Relaxed structures: Fm-3m TaC(100) on P63/mmc BN(0001)

5 cells of TaC(100) on 9 of BN(0001), with [001] along [1-100]; the film is strained by +1.1% and −2.7% in the plane and +0.4% along its normal. The learned potential PET-MAD placed the film on the substrate, for up to three pairs of terminations. DFT then relaxed up to 6 Å on each side of the interface, with the rest of the substrate held and the rest of the film rigid, and the same atoms of each slab alone.

The interface (54 B, 30 C, 54 N and 30 Ta atoms), relaxed in r2SCAN+rVV10:
168
Lattice="0 4.3341 0 -11.2603 -2.1671 0 0 0 44.8" pbc="T T F"
N -9.993 -1.444 6.564
B -11.244 -0.722 6.564
B -8.741 -0.722 6.564
B -6.239 -0.722 6.564
N -11.244 0.723 6.564
N -8.742 0.723 6.564
N -6.239 0.723 6.564
N -3.737 0.723 6.564
N -1.235 0.723 6.564
B -9.992 1.445 6.564
B -7.49 1.445 6.564
B -4.988 1.445 6.564
B -2.486 1.445 6.564
N -7.49 2.89 6.564
N -4.988 2.89 6.564
N -2.486 2.89 6.564
B -3.737 3.612 6.564
B -1.234 3.612 6.564
B -10.019 -1.454 9.887
N -8.768 -0.732 9.887
N -6.266 -0.732 9.887
B -8.768 0.713 9.887
B -6.265 0.713 9.887
B -3.763 0.713 9.887
B -1.261 0.713 9.887
N -10.019 1.436 9.887
N -7.517 1.436 9.887
N -5.014 1.436 9.887
N -2.512 1.436 9.887
N -0.01 1.436 9.887
B -7.516 2.88 9.887
B -5.014 2.88 9.887
B -2.512 2.88 9.887
B -0.01 2.88 9.887
N -3.763 3.603 9.887
N -1.261 3.603 9.887
N -10.009 -1.445 13.256
N -7.507 -1.445 13.256
B -8.758 -0.722 13.256
B -6.256 -0.722 13.256
B -3.753 -0.722 13.256
N -8.758 0.722 13.256
N -6.256 0.722 13.256
N -3.753 0.722 13.256
N -1.251 0.722 13.256
B -10.009 1.445 13.256
B -7.507 1.445 13.256
B -5.005 1.445 13.256
B -2.502 1.445 13.256
B 0 1.445 13.256
N -5.005 2.889 13.256
N -2.502 2.889 13.256
N 0 2.889 13.256
B -1.251 3.612 13.256
B -10.009 -1.445 16.492
B -7.507 -1.445 16.492
N -8.758 -0.722 16.492
N -6.256 -0.722 16.492
N -3.753 -0.722 16.492
B -8.758 0.722 16.492
B -6.256 0.722 16.492
B -3.753 0.722 16.492
B -1.251 0.722 16.492
N -10.009 1.445 16.492
N -7.507 1.445 16.492
N -5.005 1.445 16.492
N -2.502 1.445 16.492
N 0 1.445 16.492
B -5.005 2.889 16.492
B -2.502 2.889 16.492
B 0 2.889 16.492
N -1.251 3.612 16.492
N -10 -1.203 19.773
N -7.498 -1.204 19.777
B -11.251 -0.48 19.773
B -8.749 -0.482 19.774
B -6.247 -0.481 19.773
B -3.745 -0.48 19.774
N -11.251 0.965 19.772
N -8.749 0.963 19.777
N -6.247 0.963 19.773
N -3.744 0.965 19.775
N -1.242 0.965 19.775
B -10 1.687 19.773
B -7.498 1.685 19.774
B -4.996 1.686 19.773
B -2.493 1.687 19.774
N -4.995 3.131 19.772
N -2.494 3.132 19.779
B -1.242 3.854 19.775
B -10.018 -1.063 23.037
N -6.257 -0.344 23.006
B -6.253 1.099 23.032
N -10.013 1.827 23.013
N -5.006 1.822 22.978
N -0.005 1.826 22.975
B -5.008 3.264 23.012
B -0.002 3.268 23.009
B -7.505 -1.06 23.102
N -8.764 -0.34 23.132
N -3.76 -0.343 23.073
B -8.764 1.109 23.105
B -3.761 1.103 23.074
B -1.249 1.106 23.067
N -7.504 1.826 23.124
B -2.504 3.275 23.12
N -1.252 3.995 23.063
N -2.506 1.827 23.154
C -4.711 1.867 26.247
C -0.209 1.867 26.246
C -6.966 -0.301 26.254
C -2.461 -0.301 26.259
C -9.215 1.866 26.255
Ta -9.211 -0.301 26.438
Ta -4.708 -0.301 26.444
Ta -6.971 1.866 26.439
Ta -2.461 1.866 26.436
Ta -0.212 4.033 26.445
C -9.214 -0.3 28.526
C -4.711 -0.3 28.526
C -6.967 1.867 28.526
C -2.46 1.867 28.526
C -0.21 4.034 28.526
Ta -6.959 -0.3 28.565
Ta -2.46 -0.301 28.566
Ta -9.222 1.867 28.565
Ta -4.716 1.867 28.564
Ta -0.205 1.867 28.564
Ta -9.217 -0.301 30.74
Ta -4.713 -0.3 30.74
Ta -6.964 1.866 30.74
Ta -2.46 1.866 30.74
Ta -0.208 4.033 30.74
C -6.966 -0.301 30.801
C -2.461 -0.3 30.801
C -9.215 1.867 30.801
C -4.712 1.867 30.8
C -0.209 1.866 30.8
C -9.217 -0.302 33.019
Ta -6.965 -0.302 33.019
C -4.713 -0.302 33.019
Ta -2.461 -0.302 33.019
Ta -9.217 1.865 33.019
C -6.965 1.865 33.019
Ta -4.713 1.865 33.019
C -2.461 1.865 33.019
Ta -0.209 1.865 33.019
C -0.209 4.032 33.019
Ta -9.218 -0.303 35.194
Ta -4.714 -0.303 35.194
Ta -6.966 1.864 35.194
Ta -2.461 1.864 35.194
Ta -0.209 4.031 35.194
C -6.967 -0.303 35.272
C -2.463 -0.303 35.272
C -9.219 1.864 35.272
C -4.715 1.864 35.272
C -0.211 1.864 35.272
Ta -6.961 -0.301 37.334
Ta -2.457 -0.301 37.334
Ta -9.213 1.866 37.334
Ta -4.709 1.866 37.334
Ta -0.205 1.866 37.334
C -9.214 -0.302 37.567
C -4.71 -0.302 37.567
C -6.962 1.865 37.567
C -2.458 1.865 37.567
C -0.205 4.032 37.567

The strained slab of Fm-3m TaC(100) alone (30 C and 30 Ta atoms), relaxed in r2SCAN+rVV10:
60
Lattice="0 4.3341 0 -11.2603 -2.1671 0 0 0 25.6" pbc="T T F"
C -6.96 -0.05 7.138
C -2.456 -0.05 7.138
C -9.212 2.117 7.138
C -4.708 2.117 7.138
C -0.204 2.117 7.138
Ta -9.212 -0.05 7.335
Ta -4.708 -0.05 7.335
Ta -6.96 2.117 7.335
Ta -2.456 2.117 7.335
Ta -0.204 4.284 7.335
C -9.212 -0.05 9.416
C -4.707 -0.05 9.416
C -6.96 2.117 9.416
C -2.455 2.117 9.416
C -0.203 4.284 9.416
Ta -6.96 -0.05 9.463
Ta -2.456 -0.05 9.463
Ta -9.212 2.117 9.463
Ta -4.708 2.117 9.463
Ta -0.203 2.117 9.463
Ta -9.211 -0.05 11.633
Ta -4.707 -0.05 11.633
Ta -6.959 2.117 11.633
Ta -2.455 2.117 11.633
Ta -0.203 4.284 11.633
C -6.959 -0.05 11.696
C -2.455 -0.05 11.696
C -9.211 2.117 11.695
C -4.707 2.117 11.696
C -0.203 2.117 11.696
C -9.212 -0.05 13.914
Ta -6.96 -0.05 13.914
C -4.708 -0.05 13.914
Ta -2.456 -0.05 13.914
Ta -9.212 2.117 13.914
C -6.96 2.117 13.914
Ta -4.708 2.117 13.914
C -2.456 2.117 13.914
Ta -0.203 2.117 13.914
C -0.203 4.284 13.914
Ta -9.213 -0.051 16.09
Ta -4.708 -0.051 16.09
Ta -6.96 2.116 16.09
Ta -2.456 2.116 16.09
Ta -0.204 4.283 16.09
C -6.962 -0.051 16.167
C -2.458 -0.051 16.167
C -9.214 2.116 16.167
C -4.71 2.116 16.167
C -0.205 2.116 16.167
Ta -6.956 -0.049 18.23
Ta -2.452 -0.049 18.23
Ta -9.208 2.118 18.23
Ta -4.704 2.118 18.23
Ta -0.2 2.118 18.23
C -9.209 -0.05 18.462
C -4.705 -0.05 18.462
C -6.957 2.117 18.462
C -2.452 2.117 18.462
C -0.2 4.284 18.462
